Relaxed surfaces of PdF2 (P42/mnm)

Miller indices refer to the conventional cell with roughly a = 5.0 Å, c = 3.4 Å. A slab's termination, or an adsorbate's site, needn't be the most stable one. Unless it was free, the lattice is the bulk crystal's, which may come from another functional.

A (101) slab with H2O added as an adsorbate (F32H2OPd16), relaxed in r2SCAN with the first 24 atoms held:
51
Lattice="5.0179 6.0316 0 -5.0179 6.0316 0 0 0 24.3198" pbc="T T F"
F -1.511 3.183 6.003
F -0.998 6.199 6.003
F 4.02 6.199 6.003
F -1.511 9.214 6.003
Pd -0.057 1.871 6.749
Pd -2.452 4.887 6.749
Pd 2.566 4.887 6.749
Pd -0.057 7.903 6.749
F 0.994 3.622 7.561
F -3.503 6.638 7.561
F 1.515 6.638 7.561
F 0.994 9.654 7.561
F -0.989 1.963 8.674
F -1.52 4.979 8.674
F 3.498 4.979 8.674
F -0.989 7.994 8.674
Pd 0 3.714 9.518
Pd -2.509 6.73 9.518
Pd 2.509 6.73 9.518
Pd 0 9.746 9.518
F 1.52 2.45 10.361
F -4.029 5.465 10.361
F 0.989 5.465 10.361
F 1.52 8.481 10.361
F -0.985 3.811 11.459
F -1.529 6.835 11.46
F 3.492 6.828 11.463
F -0.988 9.843 11.46
Pd -0.018 5.57 12.294
Pd -2.503 8.587 12.299
Pd 2.517 8.587 12.31
Pd -0.009 11.593 12.308
F 0.978 1.31 13.112
F -3.513 4.296 13.119
F 1.519 4.321 13.112
F 0.982 7.328 13.104
F -1.502 2.61 14.249
F -1 5.69 14.223
F 4.019 5.666 14.276
F -1.525 8.719 14.259
Pd 2.438 4.425 15.047
Pd 0.043 7.437 15.031
Pd 0.067 1.37 15.054
Pd -2.536 4.388 15.1
F -3.482 6.148 15.827
F 0.965 9.115 15.81
F 0.944 3.141 15.858
F 1.416 6.061 15.853
H -0.34 3.991 16.546
O -1.229 4.257 16.877
H -1.12 5.117 17.294

A (101) slab with H2O added as an adsorbate (F32H2OPd16), relaxed in r2SCAN with the first 24 atoms held:
51
Lattice="5.0179 6.0316 0 -5.0179 6.0316 0 0 0 24.3198" pbc="T T F"
F -1.511 3.183 6.003
F -0.998 6.199 6.003
F 4.02 6.199 6.003
F -1.511 9.214 6.003
Pd -0.057 1.871 6.749
Pd -2.452 4.887 6.749
Pd 2.566 4.887 6.749
Pd -0.057 7.903 6.749
F 0.994 3.622 7.561
F -3.503 6.638 7.561
F 1.515 6.638 7.561
F 0.994 9.654 7.561
F -0.989 1.963 8.674
F -1.52 4.979 8.674
F 3.498 4.979 8.674
F -0.989 7.994 8.674
Pd 0 3.714 9.518
Pd -2.509 6.73 9.518
Pd 2.509 6.73 9.518
Pd 0 9.746 9.518
F 1.52 2.45 10.361
F -4.029 5.465 10.361
F 0.989 5.465 10.361
F 1.52 8.481 10.361
F -0.974 3.805 11.468
F -1.542 6.814 11.47
F 3.482 6.824 11.466
F -0.966 9.832 11.467
Pd -0.006 5.568 12.307
Pd -2.496 8.586 12.3
Pd 2.521 8.586 12.303
Pd -0.015 11.603 12.301
F 0.961 1.323 13.101
F -3.478 4.334 13.095
F 1.571 4.34 13.069
F 0.976 7.345 13.113
F -1.523 2.661 14.266
F -0.989 5.684 14.27
F 4.018 5.68 14.25
F -1.527 8.687 14.253
Pd 0.049 1.386 15.044
Pd -2.573 4.425 15.041
Pd 0.049 7.455 15.049
Pd 2.431 4.414 15.074
F -3.49 6.139 15.807
F 1.012 9.141 15.805
F 0.948 3.086 15.874
F 1.47 6.152 15.877
O 2.94 4.378 17.266
H 2.457 5.205 17.423
H 2.29 3.686 17.458
